Relaxed surfaces of Y2W3O12 (Pbcn)

Miller indices refer to the conventional cell with roughly a = 14.0 Å, b = 10.0 Å, c = 10.1 Å. A slab's termination, or an adsorbate's site, needn't be the most stable one. Unless it was free, the lattice is the bulk crystal's, which may come from another functional.

A (100) slab with H2O added as an adsorbate (2 H, 49 O, 12 W and 8 Y atoms), relaxed in r2SCAN+U with the first 20 atoms held:
71
Lattice="10.0546 0 0 0 10.1615 0 0 0 28.9705" pbc="T T F"
O 3.194 0.339 6.409
O 6.857 5.416 6.419
O 3.61 2.973 7.474
O 6.433 8.055 7.469
O 5.762 0.919 7.588
O 4.282 6.001 7.581
W 3.979 1.215 7.652
W 6.064 6.299 7.653
Y 2.634 4.758 8.246
Y 7.41 9.838 8.249
O 0.788 3.47 8.481
O 9.258 8.553 8.482
O 8.806 1.391 8.587
O 1.238 6.471 8.588
O 3.352 0.656 9.242
O 6.681 5.748 9.25
W 9.79 2.521 9.548
W 0.254 7.6 9.549
O 3.199 4.501 10.325
O 6.847 9.577 10.327
O 8.73 3.613 10.463
O 1.318 8.691 10.459
O 0.753 1.611 10.686
O 9.29 6.693 10.69
Y 2.505 0.277 11.232
Y 7.541 5.356 11.246
O 5.706 4.105 11.721
O 4.339 9.196 11.734
W 3.952 3.878 11.822
W 6.094 8.961 11.829
O 3.563 2.155 11.989
O 6.475 7.237 11.995
O 3.315 4.792 13.198
O 6.738 9.871 13.204
O 8.297 4.806 13.308
O 1.683 9.874 13.259
O 1.443 7.25 14.49
O 8.567 2.188 14.56
W 1.053 8.973 14.644
W 8.947 3.92 14.701
O 0.651 4.156 14.78
O 9.355 9.204 14.752
Y 7.519 0.285 15.244
Y 2.51 5.365 15.224
O 5.713 1.554 15.746
O 4.278 6.681 15.772
O 3.666 3.592 15.984
O 6.362 8.674 16.01
O 1.809 9.608 16.138
O 8.217 4.549 16.201
W 4.739 2.505 16.888
W 5.28 7.602 16.916
O 1.739 5.77 17.25
O 8.318 0.646 17.274
O 3.763 1.416 17.912
O 5.828 3.461 17.902
O 6.239 6.492 17.922
O 4.215 8.572 17.957
Y 2.374 9.855 18.206
Y 7.648 4.794 18.341
W 1.119 6.3 18.848
O 0.703 0.906 18.891
W 8.973 1.201 18.852
O 9.404 5.954 18.929
O 1.433 8.068 19.027
O 8.615 2.955 19.054
O 8.205 0.333 20.118
O 1.964 5.447 20.078
O 6.575 4.802 20.501
H 5.638 5.029 20.545
H 6.685 4.005 21.032

A (100) slab with H2O added as an adsorbate (2 H, 49 O, 12 W and 8 Y atoms), relaxed in r2SCAN+U with the first 20 atoms held:
71
Lattice="10.0546 0 0 0 10.1615 0 0 0 28.9705" pbc="T T F"
O 3.194 0.339 6.409
O 6.857 5.416 6.419
O 3.61 2.973 7.474
O 6.433 8.055 7.469
O 5.762 0.919 7.588
O 4.282 6.001 7.581
W 3.979 1.215 7.652
W 6.064 6.299 7.653
Y 2.634 4.758 8.246
Y 7.41 9.838 8.249
O 0.788 3.47 8.481
O 9.258 8.553 8.482
O 8.806 1.391 8.587
O 1.238 6.471 8.588
O 3.352 0.656 9.242
O 6.681 5.748 9.25
W 9.79 2.521 9.548
W 0.254 7.6 9.549
O 3.199 4.501 10.325
O 6.847 9.577 10.327
O 8.709 3.613 10.432
O 1.314 8.693 10.463
O 0.749 1.618 10.7
O 9.286 6.694 10.685
Y 2.507 0.276 11.233
Y 7.535 5.359 11.239
O 4.346 9.191 11.727
W 3.92 3.891 11.847
O 5.67 4.168 11.793
W 6.101 8.971 11.835
O 3.577 2.156 11.98
O 6.501 7.253 12.017
O 8.441 4.726 13.189
O 3.216 4.751 13.228
O 6.735 9.911 13.197
O 1.747 9.843 13.282
O 1.414 7.25 14.572
W 8.887 4.013 14.744
W 1.065 8.986 14.671
O 9.372 9.273 14.725
O 8.448 2.285 14.759
O 0.584 4.209 14.98
Y 7.503 0.287 15.246
Y 2.491 5.351 15.299
O 4.244 6.717 15.723
O 5.663 1.482 15.831
O 6.406 8.616 15.925
O 7.979 4.905 15.988
O 3.769 3.658 16.086
O 1.793 9.64 16.172
W 5.274 7.62 16.853
W 4.791 2.514 16.982
O 8.283 0.486 17.326
O 1.811 5.806 17.356
O 9.134 3.189 17.935
O 6.171 6.506 17.91
O 4.257 8.667 17.863
O 3.765 1.491 18.022
O 5.987 3.388 17.961
Y 7.676 4.901 18.193
Y 2.415 9.883 18.23
W 9.093 1.514 18.548
O 9.324 6.207 18.796
O 0.712 0.932 18.852
W 1.066 6.378 18.885
O 1.529 8.108 19.131
O 8.173 1.554 20.028
O 1.644 5.433 20.195
O 7.631 4.127 20.434
H 7.725 3.139 20.467
H 8.258 4.479 21.073

A (100) slab with NH3 added as an adsorbate (3 H, 1 N, 48 O, 12 W and 8 Y atoms), relaxed in r2SCAN+U with the first 20 atoms held:
72
Lattice="10.0546 0 0 0 10.1615 0 0 0 28.9705" pbc="T T F"
O 3.194 0.339 6.409
O 6.857 5.416 6.419
O 3.61 2.973 7.474
O 6.433 8.055 7.469
O 5.762 0.919 7.588
O 4.282 6.001 7.581
W 3.979 1.215 7.652
W 6.064 6.299 7.653
Y 2.634 4.758 8.246
Y 7.41 9.838 8.249
O 0.788 3.47 8.481
O 9.258 8.553 8.482
O 8.806 1.391 8.587
O 1.238 6.471 8.588
O 3.352 0.656 9.242
O 6.681 5.748 9.25
W 9.79 2.521 9.548
W 0.254 7.6 9.549
O 3.199 4.501 10.325
O 6.847 9.577 10.327
O 8.729 3.613 10.461
O 1.317 8.691 10.459
O 0.753 1.612 10.687
O 9.29 6.693 10.69
Y 2.504 0.275 11.231
Y 7.54 5.358 11.247
O 5.704 4.111 11.726
O 4.336 9.19 11.726
W 3.95 3.876 11.823
W 6.091 8.962 11.827
O 3.57 2.151 11.984
O 6.479 7.24 11.999
O 3.306 4.777 13.204
O 6.726 9.882 13.2
O 8.303 4.809 13.303
O 1.688 9.858 13.258
O 8.571 2.176 14.524
O 1.424 7.227 14.476
W 1.044 8.952 14.634
W 8.943 3.907 14.69
O 9.346 9.193 14.733
O 0.646 4.14 14.786
Y 7.522 0.294 15.233
Y 2.496 5.352 15.23
O 5.764 1.612 15.796
O 4.251 6.69 15.755
O 3.68 3.61 16.025
O 6.309 8.713 15.973
O 1.798 9.573 16.135
O 8.197 4.513 16.189
W 4.746 2.521 16.934
W 5.269 7.607 16.887
O 1.7 5.76 17.249
O 8.357 0.596 17.255
O 6.278 6.498 17.84
O 3.763 1.391 17.903
O 5.791 3.468 18.006
O 4.218 8.542 17.976
Y 2.375 9.831 18.199
Y 7.641 4.77 18.345
W 8.99 1.171 18.836
O 0.72 0.886 18.899
W 1.098 6.289 18.855
O 8.627 2.924 19.01
O 9.383 5.949 18.967
O 1.42 8.055 19.035
O 8.212 0.311 20.102
O 1.952 5.436 20.079
H 5.605 5.198 20.508
N 6.607 5.055 20.599
H 6.971 5.857 21.103
H 6.735 4.246 21.198

A (100) slab with NH3 added as an adsorbate (3 H, 1 N, 48 O, 12 W and 8 Y atoms), relaxed in r2SCAN+U with the first 20 atoms held:
72
Lattice="10.0546 0 0 0 10.1615 0 0 0 28.9705" pbc="T T F"
O 3.194 0.339 6.409
O 6.857 5.416 6.419
O 3.61 2.973 7.474
O 6.433 8.055 7.469
O 5.762 0.919 7.588
O 4.282 6.001 7.581
W 3.979 1.215 7.652
W 6.064 6.299 7.653
Y 2.634 4.758 8.246
Y 7.41 9.838 8.249
O 0.788 3.47 8.481
O 9.258 8.553 8.482
O 8.806 1.391 8.587
O 1.238 6.471 8.588
O 3.352 0.656 9.242
O 6.681 5.748 9.25
W 9.79 2.521 9.548
W 0.254 7.6 9.549
O 3.199 4.501 10.325
O 6.847 9.577 10.327
O 8.729 3.613 10.461
O 1.317 8.691 10.459
O 0.753 1.612 10.687
O 9.29 6.693 10.69
Y 2.505 0.275 11.231
Y 7.54 5.358 11.246
O 5.703 4.112 11.727
O 4.337 9.191 11.727
W 3.95 3.877 11.824
W 6.092 8.962 11.828
O 3.569 2.152 11.985
O 6.48 7.24 12
O 3.305 4.778 13.205
O 6.728 9.882 13.199
O 8.304 4.804 13.301
O 1.691 9.857 13.259
O 8.57 2.176 14.531
O 1.43 7.229 14.483
W 1.047 8.954 14.636
W 8.943 3.907 14.691
O 9.349 9.193 14.732
O 0.646 4.14 14.788
Y 7.524 0.289 15.234
Y 2.498 5.349 15.232
O 5.762 1.602 15.798
O 4.26 6.678 15.761
O 3.678 3.601 16.02
O 6.318 8.702 15.968
O 1.798 9.58 16.137
O 8.195 4.52 16.187
W 4.747 2.518 16.933
W 5.276 7.602 16.888
O 8.356 0.588 17.259
O 1.707 5.756 17.254
O 3.765 1.394 17.911
O 6.281 6.501 17.853
O 5.794 3.472 17.995
O 4.222 8.546 17.967
Y 2.379 9.83 18.201
Y 7.643 4.774 18.344
W 8.993 1.172 18.834
O 0.722 0.883 18.901
W 1.1 6.287 18.857
O 8.637 2.927 18.997
O 9.384 5.956 18.962
O 1.43 8.052 19.039
O 8.213 0.323 20.108
O 1.943 5.429 20.086
H 5.607 4.975 20.547
N 6.62 5.016 20.61
H 6.851 5.895 21.06
H 6.905 4.276 21.243

A (100) slab (48 O, 12 W and 8 Y atoms), relaxed in r2SCAN+U with the first 20 atoms held:
68
Lattice="10.0546 0 0 0 10.1615 0 0 0 28.9705" pbc="T T F"
O 3.194 0.339 6.409
O 6.857 5.416 6.419
O 3.61 2.973 7.474
O 6.433 8.055 7.469
O 5.762 0.919 7.588
O 4.282 6.001 7.581
W 3.979 1.215 7.652
W 6.064 6.299 7.653
Y 2.634 4.758 8.246
Y 7.41 9.838 8.249
O 0.788 3.47 8.481
O 9.258 8.553 8.482
O 8.806 1.391 8.587
O 1.238 6.471 8.588
O 3.352 0.656 9.242
O 6.681 5.748 9.25
W 9.79 2.521 9.548
W 0.254 7.6 9.549
O 3.199 4.501 10.325
O 6.847 9.577 10.327
O 8.727 3.613 10.457
O 1.316 8.691 10.46
O 0.752 1.613 10.689
O 9.289 6.693 10.688
Y 2.504 0.277 11.235
Y 7.538 5.358 11.238
O 5.705 4.11 11.727
O 4.338 9.192 11.728
W 3.951 3.88 11.825
W 6.092 8.959 11.828
O 3.566 2.155 11.988
O 6.476 7.235 11.995
O 3.313 4.786 13.205
O 6.73 9.868 13.206
O 8.339 4.784 13.274
O 1.699 9.866 13.27
O 8.596 2.155 14.492
O 1.452 7.238 14.492
W 8.978 3.879 14.654
W 1.065 8.962 14.652
O 0.677 4.113 14.752
O 9.365 9.191 14.753
Y 7.531 0.276 15.243
Y 2.513 5.357 15.242
O 5.78 1.613 15.789
O 4.269 6.685 15.79
O 3.695 3.606 16.016
O 6.341 8.692 16.018
O 1.819 9.588 16.15
O 8.226 4.501 16.154
W 4.762 2.521 16.929
W 5.281 7.599 16.93
O 8.377 0.653 17.238
O 1.668 5.743 17.236
O 3.783 1.392 17.897
O 6.268 6.477 17.896
O 5.812 3.478 17.991
O 4.224 8.55 17.991
Y 7.663 4.76 18.233
Y 2.38 9.842 18.229
W 9.004 1.214 18.828
W 1.042 6.301 18.827
O 0.733 0.926 18.887
O 9.315 5.997 18.894
O 8.627 2.97 19.008
O 1.402 8.06 19.003
O 8.225 0.333 20.071
O 1.834 5.429 20.069
